Relaxed structures from a DFT study of these cases:
- an N vacancy with added F near the interface of SiO2 on the polar faces of GaN
- an N vacancy near the interface of SiO2 on the polar faces of GaN

They can include metastable forms and reference structures, such as a clean host or a free molecule. Learned potentials proposed many of the starting structures, and made any amorphous part.

A periodic cell (FGa79H6N74O73Si33, charge +2), relaxed in r2SCAN:
266
Lattice="11.4786 0 0 -0.4415 11.4701 0 0.483 -0.349 25.1699" pbc="T T T"
N 2.313 8.867 0.437
N 8.467 7.218 0.522
N 4.605 11.136 0.6
N 9.393 4.2 0.71
N 3.236 5.754 0.719
N 0.129 6.498 0.723
N 5.422 8.036 0.686
N 6.261 4.902 0.752
N 10.72 9.58 0.832
N 1.898 0.479 0.854
N 10.328 1.206 0.909
N 7.21 1.946 0.9
N 1.024 3.487 0.852
N 7.732 10.377 0.855
N 4.125 2.744 0.971
Ga 10.264 7.751 1.246
Ga 4.083 9.371 1.202
Ga 3.731 0.903 1.335
Ga 8.026 5.448 1.264
Ga 1.894 7.083 1.252
Ga 7.209 8.569 1.318
Ga 1.042 10.107 1.308
Ga 6.766 0.134 1.375
Ga 8.991 2.446 1.43
Ga 2.777 4.018 1.428
Ga 11.136 4.756 1.354
Ga 5.011 6.226 1.361
Ga 0.576 1.722 1.495
Ga 5.895 3.206 1.521
Ga 9.468 10.909 1.488
N 1.917 7.066 3.248
N 4.109 9.338 3.219
N 6.769 0.14 3.35
N 3.695 0.908 3.333
N 11.165 4.738 3.325
N 8.077 5.511 3.27
N 5.005 6.276 3.313
N 10.267 7.793 3.253
N 7.208 8.554 3.287
N 1.039 10.088 3.283
N 0.599 1.696 3.426
N 8.97 2.45 3.395
N 5.888 3.207 3.444
N 2.784 3.997 3.372
N 9.435 10.864 3.422
Ga 1.929 0.395 3.95
Ga 9.395 4.25 3.949
Ga 3.236 5.792 3.93
Ga 0.143 6.538 3.879
Ga 8.523 7.277 3.925
Ga 5.428 8.07 3.903
Ga 2.368 8.835 3.914
Ga 10.761 9.561 3.929
Ga 4.561 11.097 3.945
Ga 10.307 1.186 4.017
Ga 7.21 1.916 4.003
Ga 4.102 2.696 3.983
Ga 1.019 3.49 3.987
Ga 6.329 5.014 3.965
Ga 7.654 10.336 3.955
N 1.916 0.397 5.922
N 4.104 2.708 5.948
N 1.023 3.477 5.937
N 9.397 4.245 5.921
N 6.323 5.015 5.932
N 3.26 5.783 5.891
N 0.16 6.532 5.872
N 8.53 7.286 5.925
N 5.447 8.068 5.897
N 2.375 8.845 5.894
N 10.77 9.577 5.9
N 7.662 10.339 5.931
N 4.571 11.103 5.928
N 10.311 1.173 5.984
N 7.203 1.929 5.957
Ga 3.677 0.909 6.528
Ga 8.968 2.453 6.54
Ga 5.881 3.225 6.538
Ga 2.785 4.014 6.526
Ga 11.172 4.747 6.507
Ga 8.076 5.497 6.549
Ga 1.938 7.054 6.484
Ga 10.318 7.807 6.486
Ga 7.2 8.572 6.534
Ga 9.438 10.833 6.542
Ga 6.78 0.141 6.557
Ga 0.618 1.685 6.553
Ga 5.01 6.293 6.556
Ga 4.135 9.327 6.56
Ga 1.041 10.095 6.551
N 1.966 7.059 8.426
N 6.799 0.14 8.531
N 3.674 0.919 8.494
N 0.635 1.686 8.544
N 8.958 2.448 8.496
N 5.877 3.238 8.506
N 2.768 4.039 8.479
N 11.161 4.735 8.472
N 5.033 6.301 8.545
N 10.317 7.809 8.476
N 1.038 10.097 8.549
N 9.457 10.816 8.517
N 8.067 5.492 8.571
N 7.23 8.566 8.553
N 4.161 9.326 8.561
Ga 8.562 7.281 8.938
Ga 10.303 1.166 9.038
Ga 4.077 2.741 9.043
Ga 0.206 6.529 8.98
Ga 7.187 1.949 9.119
Ga 1.028 3.504 9.12
Ga 9.415 4.209 9.124
Ga 2.362 8.808 9.126
Ga 4.574 11.151 9.103
Ga 1.949 0.396 9.177
Ga 6.28 4.993 9.215
Ga 3.257 5.796 9.16
Ga 5.492 8.05 9.22
Ga 10.772 9.555 9.197
Ga 7.7 10.349 9.186
N 4.002 2.778 10.937
N 0.288 6.518 10.852
N 10.313 1.157 10.957
N 7.15 1.981 11.088
N 9.409 4.173 11.106
N 3.295 5.8 11.092
F 8.706 7.178 11.061
N 2.373 8.824 11.088
N 7.751 10.397 11.135
N 4.547 11.194 11.085
N 0.964 3.509 11.157
N 10.795 9.471 11.243
N 1.958 0.418 11.287
N 6.224 4.972 11.254
N 5.495 8.102 11.283
Ga 0.553 1.68 11.502
Ga 4.101 9.401 11.478
Ga 11.148 4.871 11.593
Ga 6.785 0.221 11.73
Ga 3.763 1.069 11.734
Ga 8.972 2.348 11.687
Ga 5.716 3.116 11.719
Ga 2.774 4.045 11.783
Ga 7.99 5.191 11.835
Ga 1.974 7.014 11.782
Ga 10.603 7.651 11.785
Ga 9.534 10.87 11.763
Ga 1.101 10.063 11.93
Ga 4.943 6.305 12.005
Ga 6.923 9.012 12.194
O 10.598 6.174 13.031
O 4.938 1.992 13.188
H 2.781 3.967 13.304
H 1.686 6.919 13.279
O 6.107 10.692 13.261
O 10.665 -0.01 13.366
O 8.756 1.844 13.41
O 8.161 5.538 13.549
O 1.394 9.697 13.66
O 4.808 6.43 13.813
O 7.593 8.804 13.872
Si 9.646 0.835 14.322
Si 9.605 5.674 14.257
Si 7.007 10.18 14.575
Si 4.957 2.408 14.804
O 6.048 3.633 14.847
O 10.127 4.254 14.797
O 3.115 8.076 14.937
Si 2.304 9.479 14.966
O 3.426 10.669 14.967
O 8.176 11.22 14.971
Si 3.911 6.68 15.149
O 3.498 2.883 15.306
O 2.827 5.459 15.302
O 10.497 1.698 15.391
O 9.664 6.836 15.358
O 0.95 3.499 15.597
O 5.453 1.14 15.665
O 5.906 10.098 15.745
Si 10.852 3.218 15.845
Si 2.467 3.998 15.912
O 7.39 5.818 16.024
Si 4.616 11.062 16.004
Si 6.755 4.306 16.163
O 1.444 9.566 16.308
O 4.774 6.79 16.549
Si 8.502 6.945 16.481
O 7.864 3.26 16.675
O 8.134 8.521 16.66
O 10.423 9.897 16.875
O 5.584 4.435 17.271
O 10.308 3.399 17.373
O 2.562 4.077 17.497
Si 0.418 9.612 17.534
Si 8.956 9.648 17.525
O 4.124 10.866 17.514
O 8.004 10.939 17.703
Si 5.234 5.916 17.868
O 9.087 6.493 17.909
Si 8.802 3.191 18.012
O 0.456 8.184 18.312
O 0.845 10.818 18.544
O 6.569 6.396 18.694
O 8.588 1.801 18.787
Si 2.679 4.849 18.905
O 4.01 5.784 18.9
Si 7.957 0.325 19.006
O 9.315 9.189 19.036
Si 4.819 -0.14 19.054
O 6.363 0.326 19.142
O 8.335 4.344 19.057
Si 8.106 5.952 19.088
O 1.402 5.809 19.154
O 3.929 1.187 19.312
Si 0.95 7.304 19.586
O 2.813 3.659 19.967
O 3.99 10.063 20.009
Si 1.14 -0.143 20.09
O 2.246 8.035 20.218
O 1.59 1.392 20.34
Si 3.06 2.112 20.331
Si 9.371 10.103 20.387
O 8.091 11.086 20.352
O 8.57 6.586 20.488
O 10.64 11.092 20.51
O 11.202 7.142 20.653
Si 2.837 9.366 20.93
O 1.631 10.437 21.057
Si 9.743 7.358 21.308
O 9.417 8.938 21.492
O 3.919 2.222 21.695
O 5.354 0.069 22.312
O 3.238 8.926 22.449
Si 4.828 1.5 22.803
O 9.668 6.755 22.836
O 5.731 8.976 23.399
O 4.936 4.491 23.502
O 11.079 4.588 23.548
O 1.121 7.657 23.517
O 9.777 2.231 23.633
O 6.049 2.254 23.574
O 8.379 4.432 23.646
O 2.337 5.05 23.566
O 1.133 1.199 23.735
O 6.977 6.568 23.657
O 7.801 -0.237 23.807
O 4.28 6.929 23.805
Si 2.297 8.706 23.77
Ga 5.612 10.721 23.75
O 9.925 10.652 23.833
Ga 0.771 5.905 23.919
Si 8.533 7.05 23.948
O 8.318 8.637 23.858
O 1.655 10.206 23.879
O 3.717 1.035 23.964
Si 9.804 3.773 24.049
Ga 6.617 4.018 23.958
Ga 10.867 0.897 24.094
Si 3.788 5.397 24.084
Si 5.743 7.575 24.079
Si 8.455 10.176 24.247
Si 2.324 0.286 24.258
H 7.666 1.566 25.043
H 1.515 3.084 24.997
H 11.148 9.351 24.984
H 4.695 2.421 25.125

A periodic cell (FGa79H6N74O73Si33, charge +2), relaxed in HSE06:
266
Lattice="11.4786 0 0 -0.4415 11.4701 0 0.483 -0.349 25.1699" pbc="T T T"
N 2.323 8.87 0.45
N 8.475 7.224 0.528
N 4.612 11.14 0.615
N 9.401 4.204 0.721
N 3.245 5.756 0.726
N 0.139 6.5 0.735
N 5.43 8.038 0.7
N 6.267 4.903 0.761
N 10.728 9.583 0.842
N 1.908 0.479 0.866
N 10.333 1.21 0.921
N 7.217 1.948 0.912
N 1.032 3.489 0.863
N 7.738 10.377 0.87
N 4.132 2.744 0.981
Ga 4.092 9.375 1.211
Ga 3.738 0.905 1.348
Ga 8.032 5.452 1.265
Ga 1.903 7.085 1.259
Ga 10.273 7.755 1.252
Ga 7.217 8.57 1.325
Ga 1.05 10.108 1.315
Ga 6.774 0.137 1.385
Ga 8.998 2.451 1.438
Ga 2.785 4.018 1.434
Ga 11.144 4.758 1.362
Ga 5.019 6.228 1.367
Ga 0.583 1.724 1.5
Ga 5.901 3.208 1.527
Ga 9.476 10.912 1.494
N 4.116 9.34 3.226
N 3.702 0.91 3.342
N 11.172 4.74 3.331
N 8.084 5.514 3.273
N 5.012 6.279 3.318
N 1.925 7.069 3.254
N 10.274 7.795 3.259
N 7.215 8.555 3.293
N 1.046 10.09 3.288
N 6.776 0.142 3.358
N 0.606 1.698 3.431
N 8.977 2.454 3.402
N 5.895 3.21 3.449
N 2.791 3.999 3.377
N 9.442 10.867 3.427
Ga 3.243 5.794 3.932
Ga 0.151 6.54 3.881
Ga 8.531 7.279 3.928
Ga 5.435 8.072 3.907
Ga 2.375 8.837 3.918
Ga 10.767 9.564 3.931
Ga 4.569 11.099 3.95
Ga 1.935 0.397 3.953
Ga 10.314 1.188 4.019
Ga 7.217 1.919 4.006
Ga 4.109 2.699 3.986
Ga 1.026 3.492 3.99
Ga 9.401 4.253 3.951
Ga 6.336 5.017 3.966
Ga 7.661 10.338 3.957
N 1.922 0.399 5.923
N 4.111 2.711 5.949
N 1.029 3.478 5.938
N 9.403 4.247 5.922
N 6.329 5.017 5.932
N 3.267 5.786 5.891
N 0.166 6.534 5.872
N 8.536 7.288 5.927
N 5.453 8.07 5.899
N 2.382 8.846 5.896
N 10.776 9.579 5.9
N 7.668 10.341 5.932
N 4.577 11.104 5.93
N 10.318 1.174 5.985
N 7.21 1.931 5.959
Ga 3.683 0.912 6.524
Ga 8.975 2.455 6.538
Ga 5.887 3.228 6.535
Ga 2.792 4.017 6.522
Ga 11.177 4.75 6.504
Ga 8.081 5.498 6.547
Ga 1.944 7.055 6.483
Ga 10.325 7.809 6.484
Ga 7.206 8.574 6.532
Ga 1.046 10.097 6.548
Ga 9.444 10.834 6.54
Ga 6.787 0.143 6.553
Ga 0.624 1.687 6.552
Ga 5.017 6.295 6.555
Ga 4.141 9.329 6.56
N 1.969 7.06 8.424
N 6.805 0.143 8.525
N 3.679 0.921 8.487
N 0.641 1.687 8.544
N 8.965 2.448 8.493
N 5.883 3.241 8.502
N 2.774 4.042 8.473
N 11.165 4.737 8.466
N 5.04 6.303 8.542
N 10.323 7.811 8.471
N 7.236 8.567 8.548
N 1.042 10.099 8.543
N 9.463 10.816 8.514
N 8.072 5.495 8.566
N 4.166 9.327 8.561
Ga 8.569 7.282 8.925
Ga 10.308 1.165 9.031
Ga 4.083 2.743 9.033
Ga 0.21 6.53 8.976
Ga 7.192 1.951 9.111
Ga 1.034 3.508 9.11
Ga 9.42 4.211 9.117
Ga 2.364 8.81 9.118
Ga 4.579 11.155 9.092
Ga 1.956 0.395 9.169
Ga 6.286 4.996 9.212
Ga 3.263 5.799 9.153
Ga 5.5 8.05 9.215
Ga 10.778 9.556 9.193
Ga 7.704 10.35 9.178
N 0.289 6.518 10.847
N 4.006 2.778 10.925
N 10.324 1.154 10.95
F 8.723 7.176 11.049
N 7.154 1.983 11.079
N 0.965 3.513 11.141
N 9.413 4.171 11.097
N 3.301 5.803 11.084
N 2.374 8.828 11.077
N 7.752 10.401 11.125
N 4.548 11.197 11.072
N 10.8 9.469 11.236
N 1.964 0.418 11.277
N 6.23 4.971 11.251
N 5.497 8.107 11.277
Ga 4.103 9.403 11.448
Ga 0.565 1.685 11.469
Ga 11.15 4.872 11.583
Ga 6.786 0.223 11.707
Ga 3.766 1.072 11.718
Ga 8.98 2.344 11.671
Ga 5.718 3.115 11.707
Ga 2.776 4.047 11.764
Ga 7.995 5.18 11.834
Ga 1.978 7.018 11.766
Ga 10.606 7.65 11.779
Ga 9.536 10.868 11.754
Ga 1.103 10.062 11.925
Ga 4.946 6.307 12.001
Ga 6.913 9.03 12.191
O 10.601 6.172 13.026
O 4.93 2.005 13.179
O 6.103 10.699 13.241
H 2.778 3.958 13.29
H 1.68 6.929 13.267
O 10.641 -0.028 13.365
O 8.773 1.855 13.394
O 8.176 5.525 13.544
O 1.4 9.688 13.653
O 4.789 6.429 13.807
O 7.588 8.829 13.862
Si 9.64 0.837 14.311
Si 9.614 5.67 14.256
Si 6.996 10.199 14.561
Si 4.945 2.405 14.797
O 10.14 4.258 14.806
O 6.043 3.617 14.861
O 3.102 8.06 14.945
Si 2.291 9.461 14.968
O 3.409 10.65 14.983
O 8.151 11.247 14.964
Si 3.9 6.667 15.147
O 3.488 2.884 15.296
O 2.814 5.449 15.29
O 10.498 1.696 15.376
O 9.653 6.827 15.359
O 0.947 3.486 15.607
O 5.422 1.13 15.654
O 5.896 10.105 15.728
Si 10.849 3.208 15.847
Si 2.459 3.993 15.909
O 7.384 5.8 16.024
Si 4.603 11.055 16.004
Si 6.75 4.29 16.172
O 1.422 9.54 16.301
O 4.761 6.762 16.548
Si 8.494 6.924 16.483
O 7.861 3.251 16.686
O 8.127 8.496 16.676
O 10.414 9.867 16.88
O 5.584 4.42 17.281
O 10.302 3.374 17.373
O 2.562 4.083 17.491
Si 0.409 9.588 17.534
Si 8.95 9.624 17.533
O 4.136 10.856 17.519
O 8.005 10.917 17.71
Si 5.23 5.899 17.869
O 9.079 6.462 17.906
Si 8.799 3.174 18.018
O 0.461 8.166 18.318
O 0.834 10.798 18.536
O 6.567 6.375 18.696
O 8.581 1.783 18.787
Si 2.68 4.835 18.906
O 4.011 5.768 18.904
Si 7.96 0.306 19.01
O 9.316 9.175 19.041
Si 4.827 -0.161 19.06
O 8.338 4.324 19.067
Si 8.102 5.93 19.089
O 6.37 0.297 19.155
O 1.404 5.791 19.167
O 3.943 1.167 19.322
Si 0.95 7.285 19.592
O 2.815 3.635 19.953
O 3.991 10.043 20.012
Si 1.142 -0.163 20.08
O 2.245 8.014 20.223
O 1.6 1.369 20.331
Si 3.066 2.093 20.327
Si 9.376 10.09 20.387
O 8.102 11.077 20.354
O 8.571 6.571 20.482
O 10.645 11.075 20.508
O 11.199 7.127 20.654
Si 2.836 9.346 20.929
O 1.63 10.413 21.041
Si 9.738 7.346 21.304
O 9.418 8.925 21.489
O 3.916 2.213 21.695
O 5.358 0.079 22.337
O 3.234 8.913 22.448
Si 4.825 1.508 22.811
O 9.655 6.756 22.834
O 5.728 8.983 23.424
O 4.954 4.523 23.501
O 1.134 7.66 23.544
O 9.796 2.244 23.644
O 6.036 2.272 23.58
O 11.081 4.606 23.564
O 2.352 5.057 23.578
O 8.385 4.437 23.667
O 6.981 6.579 23.671
O 7.806 -0.234 23.835
O 1.139 1.192 23.759
O 4.282 6.944 23.828
Si 2.312 8.704 23.781
Ga 5.619 10.728 23.766
Ga 0.787 5.907 23.932
O 8.319 8.643 23.869
O 1.686 10.21 23.889
O 9.925 10.657 23.858
O 3.718 1.048 23.975
Ga 6.622 4.026 23.963
Si 8.534 7.057 23.955
Ga 10.871 0.902 24.105
Si 9.812 3.784 24.061
Si 3.8 5.408 24.094
Si 5.749 7.582 24.096
Si 2.335 0.288 24.274
Si 8.459 10.178 24.267
H 1.524 3.083 25.01
H 11.155 9.355 24.996
H 7.675 1.565 25.057
H 4.701 2.412 25.136

A periodic cell (FGa79H6N74O73Si33, charge +1, net moment 1 μB), relaxed in HSE06:
266
Lattice="11.4786 0 0 -0.4415 11.4701 0 0.483 -0.349 25.1699" pbc="T T T"
N 2.314 8.888 0.444
N 8.471 7.245 0.519
N 4.609 11.157 0.606
N 9.395 4.224 0.711
N 6.261 4.924 0.75
N 3.237 5.776 0.722
N 0.131 6.519 0.729
N 5.425 8.057 0.694
N 10.725 9.605 0.834
N 1.904 0.501 0.86
N 10.329 1.23 0.912
N 7.212 1.968 0.9
N 1.027 3.512 0.856
N 7.735 10.393 0.853
N 4.126 2.766 0.971
Ga 4.087 9.393 1.209
Ga 3.737 0.926 1.342
Ga 8.027 5.473 1.262
Ga 1.895 7.104 1.259
Ga 10.268 7.777 1.251
Ga 7.213 8.589 1.323
Ga 1.044 10.13 1.317
Ga 6.772 0.156 1.376
Ga 8.992 2.472 1.432
Ga 2.78 4.04 1.436
Ga 11.137 4.779 1.361
Ga 5.012 6.247 1.365
Ga 0.579 1.748 1.495
Ga 5.897 3.229 1.52
Ga 9.471 10.932 1.487
N 1.918 7.094 3.245
N 10.269 7.822 3.248
N 4.11 9.364 3.218
N 6.772 0.168 3.343
N 3.701 0.937 3.33
N 11.167 4.769 3.324
N 8.079 5.54 3.263
N 5.005 6.303 3.311
N 7.21 8.581 3.283
N 1.043 10.115 3.284
N 0.603 1.728 3.42
N 8.972 2.482 3.389
N 5.892 3.237 3.437
N 2.787 4.028 3.375
N 9.438 10.893 3.416
Ga 1.933 0.427 3.946
Ga 3.235 5.825 3.939
Ga 0.143 6.57 3.885
Ga 8.527 7.306 3.928
Ga 5.43 8.097 3.906
Ga 2.37 8.859 3.92
Ga 10.761 9.589 3.932
Ga 4.566 11.124 3.945
Ga 10.31 1.217 4.011
Ga 7.214 1.946 4
Ga 4.108 2.727 3.983
Ga 1.019 3.523 3.992
Ga 9.398 4.282 3.952
Ga 6.332 5.044 3.965
Ga 7.656 10.364 3.953
N 1.923 0.436 5.906
N 7.208 1.963 5.946
N 4.113 2.744 5.938
N 1.023 3.517 5.934
N 9.404 4.281 5.913
N 6.324 5.049 5.922
N 3.255 5.826 5.894
N 0.157 6.573 5.863
N 8.532 7.319 5.913
N 5.448 8.098 5.888
N 2.378 8.868 5.89
N 10.772 9.609 5.893
N 7.662 10.372 5.917
N 4.575 11.134 5.918
N 10.315 1.21 5.965
Ga 3.683 0.946 6.519
Ga 0.62 1.72 6.545
Ga 8.974 2.49 6.534
Ga 5.89 3.261 6.539
Ga 2.791 4.05 6.519
Ga 11.174 4.797 6.519
Ga 8.078 5.53 6.55
Ga 1.922 7.085 6.511
Ga 10.316 7.84 6.501
Ga 7.202 8.604 6.529
Ga 1.048 10.131 6.535
Ga 9.439 10.872 6.529
Ga 6.785 0.176 6.551
Ga 5.012 6.325 6.56
Ga 4.137 9.357 6.557
N 6.805 0.182 8.516
N 3.686 0.962 8.473
N 0.641 1.724 8.523
N 8.967 2.486 8.478
N 5.894 3.277 8.499
N 2.782 4.078 8.457
N 11.167 4.8 8.472
N 8.069 5.524 8.54
N 5.032 6.332 8.543
N 1.929 7.092 8.455
N 10.3 7.856 8.476
N 7.222 8.605 8.524
N 4.162 9.36 8.545
N 1.058 10.143 8.506
N 9.455 10.867 8.486
Ga 10.307 1.208 9.028
Ga 4.092 2.784 9.03
Ga 8.545 7.314 8.955
Ga 7.203 1.987 9.12
Ga 1.035 3.555 9.093
Ga 9.425 4.248 9.124
Ga 0.163 6.589 9.081
Ga 2.36 8.849 9.12
Ga 4.58 11.188 9.084
Ga 1.963 0.434 9.154
Ga 6.295 5.032 9.224
Ga 3.248 5.835 9.159
Ga 5.493 8.084 9.213
Ga 10.786 9.616 9.165
Ga 7.706 10.382 9.161
N 10.331 1.221 10.946
N 4.039 2.829 10.916
F 8.412 7.152 10.946
N 0.177 6.605 10.973
N 7.173 2.007 11.09
N 0.995 3.55 11.072
N 9.421 4.205 11.067
N 3.271 5.846 11.082
N 2.384 8.871 11.067
N 10.863 9.633 11.121
N 7.765 10.425 11.107
N 4.557 11.231 11.052
N 1.997 0.482 11.258
N 6.253 5.01 11.273
N 5.489 8.134 11.267
Ga 0.589 1.742 11.42
Ga 4.112 9.439 11.453
Ga 6.797 0.238 11.696
Ga 3.792 1.122 11.706
Ga 8.994 2.404 11.695
Ga 5.746 3.158 11.709
Ga 2.772 4.078 11.748
Ga 11.171 4.864 11.663
Ga 9.562 10.925 11.711
Ga 8.046 5.284 11.81
Ga 1.936 7.063 11.791
Ga 1.124 10.133 11.889
Ga 4.93 6.33 11.992
Ga 10.603 7.882 11.97
Ga 6.962 9.011 12.142
O 4.931 2.015 13.17
O 6.08 10.736 13.227
H 2.772 3.955 13.27
H 1.758 7.006 13.304
O 10.632 -0.076 13.361
O 8.848 1.874 13.417
O 11.13 5.403 13.387
O 8.467 5.558 13.486
O 1.398 9.68 13.617
O 4.763 6.385 13.804
O 7.523 8.819 13.849
Si 9.658 0.796 14.322
Si 9.841 5.421 14.334
Si 6.959 10.201 14.53
Si 4.932 2.395 14.791
O 6.083 3.556 14.876
Si 2.278 9.436 14.937
O 8.124 11.231 14.948
O 3.108 8.046 14.961
O 3.39 10.631 14.952
Si 3.879 6.632 15.145
O 9.868 4.056 15.184
O 3.464 2.885 15.257
O 2.769 5.433 15.306
O 9.82 6.675 15.371
O 10.538 1.544 15.453
O 5.372 1.114 15.66
O 0.888 3.443 15.695
O 5.875 10.099 15.716
Si 2.417 3.965 15.903
Si 10.815 3.047 16.006
O 7.461 5.696 16.001
Si 4.571 11.032 15.985
Si 6.804 4.206 16.194
O 1.408 9.513 16.273
Si 8.614 6.792 16.44
O 4.763 6.711 16.538
O 8.215 8.366 16.638
O 7.834 3.13 16.798
O 10.417 9.841 16.894
O 5.606 4.375 17.268
O 2.606 4.024 17.482
Si 8.955 9.526 17.516
Si 0.418 9.561 17.519
O 4.079 10.815 17.494
O 10.316 3.114 17.563
O 7.982 10.802 17.721
Si 5.252 5.85 17.85
O 9.124 6.336 17.903
Si 8.775 3.043 18.124
O 0.482 8.149 18.326
O 0.858 10.776 18.515
O 6.594 6.316 18.679
O 8.502 1.666 18.899
Si 2.7 4.793 18.884
O 4.038 5.715 18.9
Si 4.775 -0.218 19.036
Si 7.916 0.171 19.029
O 9.318 9.072 19.029
O 8.336 4.242 19.136
O 1.421 5.753 19.115
Si 8.122 5.852 19.082
O 6.328 0.166 19.152
O 3.932 1.136 19.308
Si 0.956 7.23 19.576
O 2.791 3.598 19.945
O 3.916 10.006 20
Si 1.116 -0.205 20.057
O 1.601 1.313 20.345
Si 3.056 2.059 20.315
O 2.243 7.936 20.251
Si 9.374 10.008 20.359
O 8.049 10.922 20.367
O 10.6 11.055 20.43
O 8.578 6.524 20.473
O 11.21 7.032 20.639
Si 2.787 9.297 20.931
O 1.547 10.327 21.034
Si 9.755 7.283 21.29
O 9.488 8.87 21.479
O 3.913 2.2 21.677
O 5.353 0.077 22.332
O 3.216 8.912 22.454
Si 4.825 1.51 22.8
O 9.652 6.731 22.835
O 5.732 8.993 23.414
O 4.939 4.524 23.503
O 1.109 7.683 23.549
O 6.035 2.281 23.56
O 9.792 2.256 23.636
O 11.083 4.608 23.559
O 2.345 5.084 23.571
O 8.376 4.436 23.654
O 6.982 6.594 23.668
O 7.803 -0.221 23.822
O 1.138 1.214 23.753
O 4.287 6.952 23.821
Si 2.292 8.722 23.788
O 8.333 8.66 23.84
Ga 5.617 10.736 23.764
O 9.924 10.677 23.842
Ga 0.775 5.924 23.93
Si 8.536 7.075 23.947
O 1.677 10.232 23.883
O 3.717 1.062 23.968
Ga 6.614 4.036 23.956
Ga 10.871 0.919 24.101
Si 9.806 3.795 24.055
Si 3.794 5.423 24.092
Si 5.749 7.595 24.092
Si 2.332 0.308 24.271
Si 8.459 10.193 24.252
H 7.671 1.586 25.045
H 1.52 3.11 25.004
H 11.153 9.374 24.988
H 4.689 2.437 25.126
